Relaxed point defects in BaAl3 (I41/amd)

Each is one defect in a periodic cell, named by the atoms that it adds and removes. Nearby atoms may have rearranged, and its site needn't be the most stable one. Unless it was free, the lattice is the bulk crystal's, which may come from another functional.

One interstitial H atom (Al24Ba8H), relaxed in r2SCAN with the lattice free:
33
Lattice="-4.6409 4.6259 -0.0015 13.9271 -4.6216 0.0008 -11.6008 11.5728 -19.4433" pbc="T T T"
Al 2.308 6.967 -19.417
Al -4.636 9.306 -19.41
Al -6.952 11.596 -19.421
Al -13.925 13.91 -19.429
Al -2.315 9.288 -17.917
Al -11.613 13.911 -17.925
Ba 0.001 6.973 -16.683
Ba -9.281 11.607 -16.694
Al -6.973 9.286 -15.182
Al -2.311 9.286 -15.181
Al -2.315 6.972 -13.924
Al -11.604 11.598 -13.937
Ba -9.284 9.281 -12.426
Ba -4.639 9.281 -12.431
Al -6.956 6.968 -11.202
Al -2.311 6.965 -11.175
Al 4.661 2.347 -9.687
Al -2.319 4.641 -9.687
Al 2.324 4.677 -9.69
Al -4.658 6.971 -9.692
Al 0.008 4.66 -8.199
Al -9.297 9.293 -8.197
Ba 2.328 2.307 -6.95
Ba -6.976 7.006 -6.872
Al 0.041 4.633 -5.485
Al -4.678 4.718 -5.486
Al 6.967 -0.012 -4.219
Al -2.325 4.534 -4.181
H -2.335 2.808 -4.134
Ba -0.041 2.338 -2.757
Ba 4.682 2.337 -2.765
Al 6.966 0.012 -1.477
Al 2.32 0.06 -1.437
